Relaxed structures from a DFT study of an adlayer of CH3C on Si-terminated NbSi2(10-12)

They can include metastable forms and reference structures, such as a clean host or a free molecule. Learned potentials proposed many of the starting structures, and made any amorphous part.

A slab (C16H24Nb27Si60), relaxed in rev-vdW-DF2 with the first 45 atoms held:
127
Lattice="14.3393 0 0 -4.658 10.7008 0 0 0 25" pbc="T T F"
Si 10.837 1.617 6
Si 6.56 2.243 6.037
Si -0.275 5.184 6
Si 9.787 5.81 6.037
Si 2.952 8.751 6
Si -1.325 9.377 6.037
Si 13.782 0.504 6.487
Si 2.67 4.071 6.487
Si 5.897 7.638 6.487
Nb 8.364 0.541 6.881
Si 4.105 1.081 6.863
Nb 11.592 4.108 6.881
Si 7.332 4.648 6.863
Nb 0.479 7.674 6.881
Si 10.559 8.215 6.863
Nb 0.284 2.986 7.313
Nb 3.511 6.553 7.313
Nb 6.738 10.12 7.313
Nb 1.702 0.082 7.744
Nb 4.929 3.648 7.744
Nb 8.156 7.215 7.744
Si 9.119 3.031 7.763
Si -1.993 6.598 7.763
Si 1.234 10.165 7.763
Si 12.238 1.901 8.138
Si 1.126 5.468 8.138
Si 4.353 9.035 8.138
Si 6.803 2.023 8.588
Si 2.526 2.649 8.626
Si 10.03 5.59 8.588
Si 5.753 6.216 8.626
Si -1.082 9.157 8.588
Si 8.981 9.783 8.626
Si 9.748 0.911 9.076
Si -1.364 4.478 9.076
Si 1.863 8.045 9.076
Nb 4.331 0.947 9.47
Si 0.071 1.487 9.451
Nb 7.558 4.514 9.47
Si 3.298 5.054 9.451
Nb 10.785 8.081 9.47
Si 6.525 8.621 9.451
Nb 10.589 3.393 9.901
Nb -0.523 6.96 9.901
Nb 2.704 10.526 9.901
Si 5.032 3.432 10.293
Si 8.306 6.997 10.307
Nb 4.117 7.625 10.328
Si -2.82 10.584 10.311
Nb 11.998 0.504 10.358
Nb 0.886 4.079 10.365
Si 8.199 2.299 10.702
Si 11.412 5.863 10.743
Si 0.364 9.444 10.684
Si 12.864 3.004 11.089
Si 1.752 6.599 11.094
Si 9.228 9.576 11.193
Si 4.986 10.167 11.194
Si 2.771 2.449 11.279
Si 5.999 6.019 11.262
Si -2.118 8.503 11.556
Si 5.698 1.325 11.665
Si 8.912 4.89 11.66
Nb 0.336 1.373 12.038
Nb 3.556 4.955 12.06
Nb 6.809 8.486 12.056
Si 2.526 9.069 12.116
Si 10.379 1.861 12.248
Si -0.761 5.521 12.218
Nb 6.552 3.754 12.349
Nb 9.799 7.351 12.41
Nb 3.359 0.205 12.471
Nb 7.968 0.864 12.841
Si 4.519 7.667 12.934
Nb 0.07 8.129 12.852
Si 12.408 0.518 13.02
Si 1.277 4.204 13.038
Nb 11.111 4.528 12.98
Si 4.257 2.667 13.341
Si 7.487 6.171 13.333
Si -3.76 9.862 13.258
Si -1.231 2.994 13.465
Si 1.989 6.622 13.459
Si 8.659 3.396 13.641
Si 5.153 9.973 13.709
Si 0.967 10.626 13.723
C 11.472 2.23 13.873
C 0.289 5.951 13.852
Si -2.349 7.977 13.872
C 0.507 2.793 13.952
C 3.701 6.445 14.025
C 11.077 6.364 14.02
C 7.001 9.819 13.953
C 4.175 1.113 14.36
C 7.422 4.64 14.379
H 10.667 4.508 15.125
H 8.59 8.98 15.181
C 10.995 2.02 15.299
C 10.723 5.634 15.288
C -0.183 5.709 15.28
C 7.526 9.264 15.275
H 9.911 2.23 15.411
C 0.886 2.377 15.364
H -0.84 4.825 15.351
H 1.977 2.392 15.479
C 4.064 6.248 15.485
H 11.139 0.982 15.631
H 0.542 1.354 15.59
H 5.154 6.282 15.625
H 6.98 8.352 15.571
H 9.705 5.85 15.655
H -0.735 6.569 15.688
C 3.825 0.852 15.819
H 5.787 4.187 15.767
C 6.876 4.348 15.764
H 3.709 5.276 15.866
H 0.676 5.525 15.947
H 2.804 0.46 15.95
H 11.534 2.674 16.006
H 0.472 3.05 16.135
H 11.461 5.763 16.095
H 3.628 7.038 16.121
H 7.452 9.98 16.114
H 7.322 3.422 16.169
H 4.504 0.098 16.255
H 3.925 1.758 16.442
H 7.094 5.158 16.484

A slab (C16H24Nb27Si60), relaxed in rev-vdW-DF2 with the first 45 atoms held:
127
Lattice="14.3393 0 0 -4.658 10.7008 0 0 0 25" pbc="T T F"
Si 10.837 1.617 6
Si 6.56 2.243 6.037
Si -0.275 5.184 6
Si 9.787 5.81 6.037
Si 2.952 8.751 6
Si -1.325 9.377 6.037
Si 13.782 0.504 6.487
Si 2.67 4.071 6.487
Si 5.897 7.638 6.487
Nb 8.364 0.541 6.881
Si 4.105 1.081 6.863
Nb 11.592 4.108 6.881
Si 7.332 4.648 6.863
Nb 0.479 7.674 6.881
Si 10.559 8.215 6.863
Nb 0.284 2.986 7.313
Nb 3.511 6.553 7.313
Nb 6.738 10.12 7.313
Nb 1.702 0.082 7.744
Nb 4.929 3.648 7.744
Nb 8.156 7.215 7.744
Si 9.119 3.031 7.763
Si -1.993 6.598 7.763
Si 1.234 10.165 7.763
Si 12.238 1.901 8.138
Si 1.126 5.468 8.138
Si 4.353 9.035 8.138
Si 6.803 2.023 8.588
Si 2.526 2.649 8.626
Si 10.03 5.59 8.588
Si 5.753 6.216 8.626
Si -1.082 9.157 8.588
Si 8.981 9.783 8.626
Si 9.748 0.911 9.076
Si -1.364 4.478 9.076
Si 1.863 8.045 9.076
Nb 4.331 0.947 9.47
Si 0.071 1.487 9.451
Nb 7.558 4.514 9.47
Si 3.298 5.054 9.451
Nb 10.785 8.081 9.47
Si 6.525 8.621 9.451
Nb 10.589 3.393 9.901
Nb -0.523 6.96 9.901
Nb 2.704 10.526 9.901
Nb 12 0.487 10.332
Si 5.051 3.446 10.306
Si 8.291 6.989 10.318
Si -2.815 10.566 10.31
Nb 0.884 4.064 10.352
Nb 4.115 7.643 10.363
Si 8.249 2.302 10.687
Si 11.395 5.88 10.748
Si 0.304 9.45 10.754
Si 1.755 6.561 11.062
Si 4.982 10.158 11.107
Si 2.768 2.44 11.216
Si 12.868 3.018 11.177
Si 9.236 9.573 11.232
Si 5.995 6.007 11.276
Si 5.748 1.36 11.557
Si -2.197 8.464 11.622
Si 8.907 4.866 11.664
Nb 3.54 4.935 12.047
Nb 0.346 1.368 12.062
Nb 6.786 8.501 12.053
Si 10.428 1.94 12.154
Si -0.766 5.468 12.161
Si 2.479 9.084 12.217
Nb 3.326 0.217 12.439
Nb 6.569 3.748 12.444
Nb 9.769 7.319 12.438
Nb 7.955 0.968 12.841
Nb 11.139 4.492 12.93
Si 12.425 0.478 12.952
Si 1.232 4.146 13.016
Si 4.498 7.77 13.045
Nb -0.021 8.117 12.961
Si 4.14 2.708 13.277
Si -3.676 9.758 13.264
Si 7.49 6.182 13.354
Si 1.976 6.581 13.425
Si 5.236 10.193 13.493
Si 12.986 2.809 13.678
Si 8.79 3.425 13.721
Si 5.551 0.758 13.844
C 0.292 5.872 13.82
C 0.504 2.728 13.934
C 3.707 6.361 13.948
Si -2.423 7.521 13.868
C 3.537 9.493 13.863
C 6.96 9.908 14.008
C -0.118 9.911 14.149
C 10.762 6.11 14.254
C 7.372 4.616 14.363
H 2.09 2.038 15.252
C 1.001 2.22 15.285
H -1.117 5.098 15.313
C -0.172 5.662 15.262
H 2.261 8.47 15.321
C 3.03 9.261 15.283
C 4.041 5.955 15.375
H 8.462 9.236 15.409
C 7.397 9.523 15.408
H 0.528 1.258 15.55
H 5.126 6.01 15.537
H 3.726 4.919 15.585
H -1.674 9.522 15.649
C -0.617 9.841 15.602
C 10.225 6.163 15.682
H 2.584 10.166 15.72
H 5.876 3.996 15.846
C 6.925 4.326 15.79
H 0.587 5.097 15.829
H 9.32 5.544 15.772
H -0.326 6.616 15.792
H 6.827 8.656 15.783
H 3.858 8.949 15.941
H 9.968 7.184 16.019
H 4.115 0.112 16.126
H 0.805 2.926 16.111
H 3.57 6.608 16.129
H 7.271 10.351 16.128
H 7.528 3.51 16.226
H -0.038 9.114 16.202
H 10.969 5.76 16.393
H 7.042 5.198 16.457

A slab (C16H24Nb27Si60), relaxed in rev-vdW-DF2 with the first 45 atoms held:
127
Lattice="14.3393 0 0 -4.658 10.7008 0 0 0 25" pbc="T T F"
Si 10.837 1.617 6
Si 6.56 2.243 6.037
Si -0.275 5.184 6
Si 9.787 5.81 6.037
Si 2.952 8.751 6
Si -1.325 9.377 6.037
Si 13.782 0.504 6.487
Si 2.67 4.071 6.487
Si 5.897 7.638 6.487
Nb 8.364 0.541 6.881
Si 4.105 1.081 6.863
Nb 11.592 4.108 6.881
Si 7.332 4.648 6.863
Nb 0.479 7.674 6.881
Si 10.559 8.215 6.863
Nb 0.284 2.986 7.313
Nb 3.511 6.553 7.313
Nb 6.738 10.12 7.313
Nb 1.702 0.082 7.744
Nb 4.929 3.648 7.744
Nb 8.156 7.215 7.744
Si 9.119 3.031 7.763
Si -1.993 6.598 7.763
Si 1.234 10.165 7.763
Si 12.238 1.901 8.138
Si 1.126 5.468 8.138
Si 4.353 9.035 8.138
Si 6.803 2.023 8.588
Si 2.526 2.649 8.626
Si 10.03 5.59 8.588
Si 5.753 6.216 8.626
Si -1.082 9.157 8.588
Si 8.981 9.783 8.626
Si 9.748 0.911 9.076
Si -1.364 4.478 9.076
Si 1.863 8.045 9.076
Nb 4.331 0.947 9.47
Si 0.071 1.487 9.451
Nb 7.558 4.514 9.47
Si 3.298 5.054 9.451
Nb 10.785 8.081 9.47
Si 6.525 8.621 9.451
Nb 10.589 3.393 9.901
Nb -0.523 6.96 9.901
Nb 2.704 10.526 9.901
Si 5.034 3.431 10.29
Si 8.306 6.998 10.307
Nb 4.117 7.625 10.328
Si -2.813 10.584 10.316
Nb 11.997 0.503 10.357
Nb 0.887 4.078 10.37
Si 8.2 2.299 10.701
Si 11.416 5.864 10.744
Si 0.364 9.442 10.686
Si 12.86 3.001 11.077
Si 1.751 6.601 11.098
Si 9.227 9.575 11.19
Si 4.985 10.167 11.193
Si 2.771 2.445 11.279
Si 6 6.021 11.261
Si -2.114 8.507 11.558
Si 5.698 1.32 11.663
Si 8.913 4.894 11.658
Nb 0.328 1.373 12.029
Nb 3.557 4.956 12.057
Nb 6.807 8.487 12.055
Si 2.523 9.07 12.117
Si 10.378 1.865 12.246
Si -0.75 5.511 12.227
Nb 6.558 3.755 12.341
Nb 9.799 7.354 12.41
Nb 3.357 0.215 12.507
Nb 7.963 0.866 12.842
Si 4.519 7.667 12.934
Nb 0.071 8.125 12.859
Si 12.406 0.521 13.02
Nb 11.108 4.533 12.979
Si 1.298 4.176 13.057
Si 4.282 2.686 13.318
Si 7.487 6.172 13.332
Si -3.765 9.866 13.257
Si -1.234 3.015 13.448
Si 1.99 6.61 13.462
Si 8.659 3.398 13.64
Si 5.151 9.976 13.704
Si 0.973 10.604 13.724
C 11.479 2.235 13.87
C 0.496 2.764 13.941
C 0.295 5.936 13.863
Si -2.35 7.982 13.875
C 3.702 6.448 14.028
C 11.078 6.368 14.021
C 6.999 9.823 13.953
C 4.16 1.145 14.36
C 7.425 4.642 14.381
H 10.658 4.511 15.121
H 8.59 8.994 15.185
H 1.715 1.615 15.294
C 11.006 2.028 15.297
C 0.796 2.208 15.324
C 10.722 5.636 15.287
C -0.174 5.697 15.293
C 7.523 9.267 15.274
H 9.918 2.219 15.405
H -0.785 4.781 15.379
C 4.069 6.247 15.485
H 11.168 0.995 15.637
H 5.159 6.289 15.625
H 6.984 8.348 15.564
H -0.005 1.527 15.665
H 9.706 5.857 15.656
H -0.768 6.536 15.684
H 5.79 4.182 15.768
C 6.878 4.35 15.765
C 3.998 1.047 15.869
H 3.721 5.271 15.863
H 11.532 2.697 15.999
H 0.69 5.569 15.966
H 0.914 2.995 16.091
H 11.462 5.758 16.094
H 3.628 7.031 16.126
H 7.437 9.978 16.117
H 3.505 0.106 16.17
H 7.33 3.428 16.173
H 3.407 1.882 16.276
H 4.976 1.084 16.38
H 7.091 5.162 16.483

A slab (C20H30Nb27Si60), relaxed in rev-vdW-DF2 with the first 45 atoms held:
137
Lattice="14.3393 0 0 -4.658 10.7008 0 0 0 25" pbc="T T F"
Si 10.837 1.617 6
Si 6.56 2.243 6.037
Si -0.275 5.184 6
Si 9.787 5.81 6.037
Si 2.952 8.751 6
Si -1.325 9.377 6.037
Si 13.782 0.504 6.487
Si 2.67 4.071 6.487
Si 5.897 7.638 6.487
Nb 8.364 0.541 6.881
Si 4.105 1.081 6.863
Nb 11.592 4.108 6.881
Si 7.332 4.648 6.863
Nb 0.479 7.674 6.881
Si 10.559 8.215 6.863
Nb 0.284 2.986 7.313
Nb 3.511 6.553 7.313
Nb 6.738 10.12 7.313
Nb 1.702 0.082 7.744
Nb 4.929 3.648 7.744
Nb 8.156 7.215 7.744
Si 9.119 3.031 7.763
Si -1.993 6.598 7.763
Si 1.234 10.165 7.763
Si 12.238 1.901 8.138
Si 1.126 5.468 8.138
Si 4.353 9.035 8.138
Si 6.803 2.023 8.588
Si 2.526 2.649 8.626
Si 10.03 5.59 8.588
Si 5.753 6.216 8.626
Si -1.082 9.157 8.588
Si 8.981 9.783 8.626
Si 9.748 0.911 9.076
Si -1.364 4.478 9.076
Si 1.863 8.045 9.076
Nb 4.331 0.947 9.47
Si 0.071 1.487 9.451
Nb 7.558 4.514 9.47
Si 3.298 5.054 9.451
Nb 10.785 8.081 9.47
Si 6.525 8.621 9.451
Nb 10.589 3.393 9.901
Nb -0.523 6.96 9.901
Nb 2.704 10.526 9.901
Nb 11.997 0.482 10.315
Si 5.061 3.455 10.292
Nb 0.882 4.066 10.342
Si 8.295 6.986 10.322
Nb 4.112 7.636 10.354
Si -2.776 10.586 10.35
Si 8.243 2.309 10.674
Si 11.406 5.894 10.759
Si 0.309 9.433 10.754
Si 1.739 6.586 11.092
Si 4.983 10.14 11.076
Si 2.768 2.41 11.214
Si 12.859 3.031 11.154
Si 9.224 9.556 11.189
Si 6.004 6.017 11.268
Si 5.701 1.374 11.635
Si 8.914 4.875 11.655
Si -2.196 8.48 11.665
Nb 0.32 1.385 12.005
Nb 3.539 4.958 12.002
Nb 6.796 8.491 12.032
Si 10.434 1.914 12.134
Si -0.745 5.389 12.15
Si 2.476 9.068 12.234
Nb 6.582 3.761 12.42
Nb 9.772 7.318 12.443
Nb 3.409 0.179 12.59
Nb 7.988 0.942 12.8
Si 12.443 0.465 12.935
Nb 11.137 4.443 12.89
Nb 0.025 8.004 12.947
Si 1.289 4.064 13.012
Si 4.509 7.74 13.028
Si -3.727 9.962 13.245
Si 4.096 2.875 13.274
Si 7.512 6.182 13.36
Si 5.271 10.195 13.438
Si 1.977 6.491 13.47
Si 12.982 2.795 13.631
Si 8.79 3.386 13.692
C 0.28 5.742 13.821
C 3.598 9.472 13.843
C 0.486 2.678 13.912
Si -2.429 7.532 13.903
Si 5.722 0.705 13.978
C 3.724 6.337 13.958
C 0.324 9.732 14.018
C 6.98 9.884 13.976
C 10.853 6.04 14.236
C 7.398 4.6 14.346
C 4.275 1.685 14.603
C -3.198 9.054 14.699
H 1.78 1.468 15.152
H -0.247 7.93 15.16
C 0.86 2.059 15.25
C -0.194 5.506 15.251
H 8.346 8.948 15.344
C -0.003 9.026 15.312
C 3.218 9.225 15.296
H -1.241 5.815 15.398
C 4.126 5.916 15.36
H 2.591 8.325 15.404
C 7.366 9.446 15.373
H -0.142 4.443 15.526
H 5.218 5.947 15.462
H 0.071 1.367 15.598
H 3.799 4.886 15.586
H 9.483 5.253 15.73
C 10.278 6.007 15.654
H 2.69 10.079 15.745
H 5.911 3.977 15.841
C 6.964 4.287 15.772
H 6.651 8.71 15.779
H -0.921 9.415 15.771
H 4.124 9.053 15.904
H 0.432 6.061 15.971
H 9.852 6.969 15.984
H 0.814 9.039 16.046
C 3.99 1.738 16.089
H 1.018 2.801 16.055
H 3.712 6.574 16.144
H 7.427 10.291 16.083
H 7.557 3.447 16.179
C -3.359 9.314 16.173
H 3.278 2.531 16.363
H 11.058 5.728 16.387
H -3.006 10.325 16.44
H 3.588 0.789 16.486
H 7.11 5.141 16.456
H 9.926 9.28 16.495
H 4.922 1.933 16.648
H -2.81 8.589 16.795

A slab (C20H30Nb27Si60), relaxed in rev-vdW-DF2 with the first 45 atoms held:
137
Lattice="14.3393 0 0 -4.658 10.7008 0 0 0 25" pbc="T T F"
Si 10.837 1.617 6
Si 6.56 2.243 6.037
Si -0.275 5.184 6
Si 9.787 5.81 6.037
Si 2.952 8.751 6
Si -1.325 9.377 6.037
Si 13.782 0.504 6.487
Si 2.67 4.071 6.487
Si 5.897 7.638 6.487
Nb 8.364 0.541 6.881
Si 4.105 1.081 6.863
Nb 11.592 4.108 6.881
Si 7.332 4.648 6.863
Nb 0.479 7.674 6.881
Si 10.559 8.215 6.863
Nb 0.284 2.986 7.313
Nb 3.511 6.553 7.313
Nb 6.738 10.12 7.313
Nb 1.702 0.082 7.744
Nb 4.929 3.648 7.744
Nb 8.156 7.215 7.744
Si 9.119 3.031 7.763
Si -1.993 6.598 7.763
Si 1.234 10.165 7.763
Si 12.238 1.901 8.138
Si 1.126 5.468 8.138
Si 4.353 9.035 8.138
Si 6.803 2.023 8.588
Si 2.526 2.649 8.626
Si 10.03 5.59 8.588
Si 5.753 6.216 8.626
Si -1.082 9.157 8.588
Si 8.981 9.783 8.626
Si 9.748 0.911 9.076
Si -1.364 4.478 9.076
Si 1.863 8.045 9.076
Nb 4.331 0.947 9.47
Si 0.071 1.487 9.451
Nb 7.558 4.514 9.47
Si 3.298 5.054 9.451
Nb 10.785 8.081 9.47
Si 6.525 8.621 9.451
Nb 10.589 3.393 9.901
Nb -0.523 6.96 9.901
Nb 2.704 10.526 9.901
Si 5.038 3.438 10.283
Si 8.326 7.01 10.336
Si -2.829 10.584 10.287
Nb 12.003 0.5 10.36
Nb 0.883 4.078 10.354
Nb 4.125 7.634 10.358
Si 8.213 2.31 10.703
Si 0.329 9.456 10.681
Si 11.423 5.866 10.755
Si 12.855 3.012 11.085
Si 1.761 6.585 11.081
Si 4.997 10.134 11.09
Si 2.776 2.459 11.241
Si 6.01 6.023 11.241
Si 9.224 9.558 11.194
Si 8.92 4.914 11.648
Si -2.175 8.513 11.646
Si 5.687 1.362 11.653
Nb 0.335 1.403 11.993
Nb 3.56 4.924 12.032
Nb 6.81 8.467 12.031
Si 10.416 1.812 12.246
Si -0.75 5.494 12.213
Si 2.533 9.013 12.23
Nb 3.329 0.221 12.406
Nb 6.528 3.784 12.371
Nb 9.86 7.346 12.503
Nb 7.953 0.883 12.827
Nb 0.1 8.098 12.83
Nb 11.114 4.439 12.941
Si 1.298 4.163 13.017
Si 4.558 7.696 13.048
Si 12.497 0.494 13.058
Si 4.219 2.665 13.34
Si -3.79 10.012 13.259
Si 7.508 6.169 13.353
Si 2.023 6.563 13.436
Si -1.209 2.988 13.464
Si 5.295 10.146 13.454
Si 8.67 3.381 13.572
Si 0.871 10.654 13.64
C 11.513 2.185 13.876
C 0.319 5.938 13.85
C 3.641 9.429 13.856
C 0.521 2.781 13.959
C 11.285 6.176 14.031
C 3.737 6.324 13.979
Si -2.214 7.803 13.976
C 7.007 9.808 13.968
C 4.161 1.114 14.355
C 7.458 4.609 14.383
C -3.578 8.883 14.624
H 10.543 4.373 15.045
C 11.008 1.973 15.292
H -0.779 4.782 15.35
C 10.817 5.455 15.265
C -0.111 5.657 15.284
H 8.162 8.509 15.257
H 2.194 8.691 15.328
C 7.277 9.155 15.315
C 3.147 9.251 15.288
H 9.909 2.119 15.366
C 0.892 2.372 15.373
C 4.075 5.872 15.389
H 1.977 2.453 15.518
H 11.212 0.952 15.648
H 0.606 1.328 15.582
H 3.782 4.821 15.559
H 5.158 5.939 15.561
H 6.435 8.503 15.608
H 9.853 5.832 15.651
H -0.631 6.512 15.743
C 3.77 0.803 15.791
C 7.028 4.339 15.816
H 2.973 10.214 15.791
H 2.718 0.5 15.896
H 6.014 3.915 15.89
H 0.769 5.437 15.914
H 3.887 8.695 15.889
H 11.478 2.671 16.005
H 0.418 3.006 16.142
H 11.566 5.414 16.073
C 10.446 8.931 16.098
H 7.436 9.877 16.137
H 3.585 6.482 16.168
H -0.286 10.663 16.181
H 7.704 3.608 16.296
H 7.054 5.249 16.44
H 9.73 9.722 16.363
H 3.943 1.66 16.467
H 10.04 7.978 16.481
H -2.968 9.123 16.673

A slab (C20H30Nb27Si60), relaxed in rev-vdW-DF2 with the first 45 atoms held:
137
Lattice="14.3393 0 0 -4.658 10.7008 0 0 0 25" pbc="T T F"
Si 10.837 1.617 6
Si 6.56 2.243 6.037
Si -0.275 5.184 6
Si 9.787 5.81 6.037
Si 2.952 8.751 6
Si -1.325 9.377 6.037
Si 13.782 0.504 6.487
Si 2.67 4.071 6.487
Si 5.897 7.638 6.487
Nb 8.364 0.541 6.881
Si 4.105 1.081 6.863
Nb 11.592 4.108 6.881
Si 7.332 4.648 6.863
Nb 0.479 7.674 6.881
Si 10.559 8.215 6.863
Nb 0.284 2.986 7.313
Nb 3.511 6.553 7.313
Nb 6.738 10.12 7.313
Nb 1.702 0.082 7.744
Nb 4.929 3.648 7.744
Nb 8.156 7.215 7.744
Si 9.119 3.031 7.763
Si -1.993 6.598 7.763
Si 1.234 10.165 7.763
Si 12.238 1.901 8.138
Si 1.126 5.468 8.138
Si 4.353 9.035 8.138
Si 6.803 2.023 8.588
Si 2.526 2.649 8.626
Si 10.03 5.59 8.588
Si 5.753 6.216 8.626
Si -1.082 9.157 8.588
Si 8.981 9.783 8.626
Si 9.748 0.911 9.076
Si -1.364 4.478 9.076
Si 1.863 8.045 9.076
Nb 4.331 0.947 9.47
Si 0.071 1.487 9.451
Nb 7.558 4.514 9.47
Si 3.298 5.054 9.451
Nb 10.785 8.081 9.47
Si 6.525 8.621 9.451
Nb 10.589 3.393 9.901
Nb -0.523 6.96 9.901
Nb 2.704 10.526 9.901
Si 5.037 3.437 10.287
Nb 0.876 4.074 10.348
Si 8.335 7.013 10.329
Si -2.792 10.569 10.297
Nb 12.002 0.486 10.359
Nb 4.112 7.625 10.358
Si 8.236 2.321 10.679
Si 11.418 5.857 10.761
Si 0.338 9.454 10.755
Si 1.742 6.565 11.051
Si 4.987 10.169 11.119
Si 2.765 2.449 11.194
Si 12.857 3.041 11.187
Si 6.021 6.01 11.192
Si 9.243 9.55 11.219
Si 5.766 1.365 11.545
Si 8.938 4.911 11.642
Si -2.19 8.491 11.66
Nb 0.351 1.381 12.013
Si 10.391 1.771 12.047
Nb 3.53 4.926 12.011
Nb 6.808 8.475 12.037
Si -0.772 5.458 12.186
Nb 6.511 3.782 12.344
Si 2.563 9.045 12.259
Nb 3.348 0.242 12.417
Nb 9.856 7.316 12.493
Nb 7.963 0.993 12.858
Si 4.671 7.391 12.925
Nb 0.032 8.138 12.949
Si 12.485 0.371 12.98
Si 1.251 4.158 13.005
Nb 11.144 4.343 12.957
Si 4.145 2.722 13.265
Si 7.541 6.237 13.35
Si -3.753 9.973 13.279
Si 1.999 6.605 13.405
Si 5.168 9.827 13.444
Si 8.562 3.594 13.621
Si 13.08 2.717 13.662
Si 5.548 0.821 13.842
C 9.877 2.336 13.809
C 0.314 5.887 13.824
C 0.572 2.722 13.931
C 3.694 6.282 13.983
Si -2.325 7.684 13.958
C 3.424 9.74 13.954
C 6.872 9.931 14.043
C 11.263 6.038 14.053
C -0.121 9.949 14.118
C 7.512 4.798 14.521
C -3.758 8.706 14.546
C 10.214 1.845 15.217
H 2.178 2.011 15.217
H 10.804 4.207 15.173
H 11.293 1.651 15.347
C 1.098 2.236 15.277
H 4.833 5.03 15.309
C 10.863 5.325 15.32
C -0.107 5.637 15.269
C 2.957 9.333 15.332
H -0.717 4.723 15.366
C 3.973 5.705 15.357
H 9.672 0.924 15.488
H 3.017 8.242 15.488
H 7.907 8.68 15.47
C 7.145 9.465 15.462
H 1.922 9.642 15.526
H 0.594 1.304 15.594
H -1.708 9.86 15.634
C -0.609 9.894 15.583
H 3.124 5.101 15.719
H 9.861 5.611 15.675
H -0.679 6.477 15.697
H 0.782 5.5 15.908
H 6.242 9.037 15.932
H 9.928 2.598 15.972
C 7.125 4.69 15.983
C 10.227 8.654 16.023
H 0.959 2.978 16.085
H 11.601 5.436 16.131
H 4.183 6.479 16.117
H -0.231 9.003 16.12
H 3.59 9.807 16.103
H 7.494 10.285 16.116
H 4.367 0.074 16.173
H 6.478 3.819 16.188
H 6.603 5.587 16.348
H 9.566 7.808 16.273
H 9.73 9.571 16.372
H 8.021 4.569 16.618
H -3.208 8.527 16.645

A slab (C20H30Nb27Si60), relaxed in rev-vdW-DF2 with the first 45 atoms held:
137
Lattice="14.3393 0 0 -4.658 10.7008 0 0 0 25" pbc="T T F"
Si 10.837 1.617 6
Si 6.56 2.243 6.037
Si -0.275 5.184 6
Si 9.787 5.81 6.037
Si 2.952 8.751 6
Si -1.325 9.377 6.037
Si 13.782 0.504 6.487
Si 2.67 4.071 6.487
Si 5.897 7.638 6.487
Nb 8.364 0.541 6.881
Si 4.105 1.081 6.863
Nb 11.592 4.108 6.881
Si 7.332 4.648 6.863
Nb 0.479 7.674 6.881
Si 10.559 8.215 6.863
Nb 0.284 2.986 7.313
Nb 3.511 6.553 7.313
Nb 6.738 10.12 7.313
Nb 1.702 0.082 7.744
Nb 4.929 3.648 7.744
Nb 8.156 7.215 7.744
Si 9.119 3.031 7.763
Si -1.993 6.598 7.763
Si 1.234 10.165 7.763
Si 12.238 1.901 8.138
Si 1.126 5.468 8.138
Si 4.353 9.035 8.138
Si 6.803 2.023 8.588
Si 2.526 2.649 8.626
Si 10.03 5.59 8.588
Si 5.753 6.216 8.626
Si -1.082 9.157 8.588
Si 8.981 9.783 8.626
Si 9.748 0.911 9.076
Si -1.364 4.478 9.076
Si 1.863 8.045 9.076
Nb 4.331 0.947 9.47
Si 0.071 1.487 9.451
Nb 7.558 4.514 9.47
Si 3.298 5.054 9.451
Nb 10.785 8.081 9.47
Si 6.525 8.621 9.451
Nb 10.589 3.393 9.901
Nb -0.523 6.96 9.901
Nb 2.704 10.526 9.901
Si 5.041 3.437 10.28
Si 8.325 7.01 10.335
Si -2.822 10.584 10.293
Nb 12 0.501 10.357
Nb 0.884 4.077 10.359
Nb 4.125 7.636 10.358
Si 8.215 2.309 10.701
Si 0.326 9.455 10.687
Si 11.427 5.868 10.757
Si 12.85 3.009 11.073
Si 1.76 6.586 11.085
Si 4.997 10.135 11.091
Si 2.776 2.456 11.239
Si 6.009 6.025 11.241
Si 9.22 9.557 11.185
Si 8.922 4.915 11.645
Si -2.17 8.517 11.647
Si 5.688 1.355 11.653
Nb 0.328 1.403 11.983
Nb 3.563 4.927 12.029
Nb 6.81 8.468 12.03
Si 10.416 1.816 12.247
Si -0.736 5.484 12.223
Si 2.531 9.014 12.235
Nb 3.32 0.228 12.436
Nb 6.537 3.784 12.36
Nb 9.857 7.347 12.493
Nb 7.953 0.884 12.828
Nb 0.101 8.095 12.839
Nb 11.111 4.448 12.942
Si 1.325 4.131 13.038
Si 4.558 7.696 13.047
Si 12.494 0.502 13.056
Si -3.797 10.012 13.249
Si 4.248 2.687 13.314
Si -1.209 3.015 13.446
Si 7.509 6.171 13.35
Si 2.024 6.553 13.441
Si 5.297 10.145 13.456
Si 8.671 3.382 13.573
Si 0.868 10.655 13.65
C 11.525 2.191 13.873
C 0.513 2.743 13.943
C 0.327 5.92 13.863
C 3.641 9.429 13.858
C 11.267 6.189 14.033
C 3.74 6.323 13.979
Si -2.215 7.805 13.977
C 7.011 9.812 13.967
C 4.184 1.168 14.368
C 7.463 4.614 14.382
C -3.529 8.933 14.644
H 10.534 4.381 15.045
H 1.652 1.494 15.281
C 11.021 1.982 15.291
C 0.792 2.169 15.321
C 10.808 5.463 15.268
C -0.103 5.641 15.298
H 8.201 8.539 15.25
H 2.192 8.699 15.333
C 3.152 9.247 15.291
C 7.301 9.165 15.313
H 9.923 2.127 15.365
H -0.711 4.722 15.378
C 4.085 5.868 15.386
H 3.789 4.818 15.557
H 5.169 5.93 15.55
H 6.475 8.493 15.61
H 11.227 0.963 15.65
H -0.062 1.567 15.684
H 9.845 5.835 15.659
H -0.684 6.468 15.735
C 7.038 4.344 15.816
H 2.992 10.21 15.801
C 3.939 1.038 15.862
H 6.026 3.912 15.892
H 0.782 5.493 15.941
H 3.888 8.68 15.886
H 11.491 2.684 16.001
H 3.406 0.104 16.119
H 0.994 2.944 16.082
H 11.562 5.42 16.07
C -3.844 9.007 16.114
H 7.448 9.889 16.134
H 3.603 6.479 16.169
H 3.356 1.877 16.272
H 7.72 3.619 16.296
H 4.895 1.023 16.416
H 7.056 5.254 16.44
H 9.783 9.805 16.366
H 10.089 8.059 16.511
H -2.917 9.203 16.685
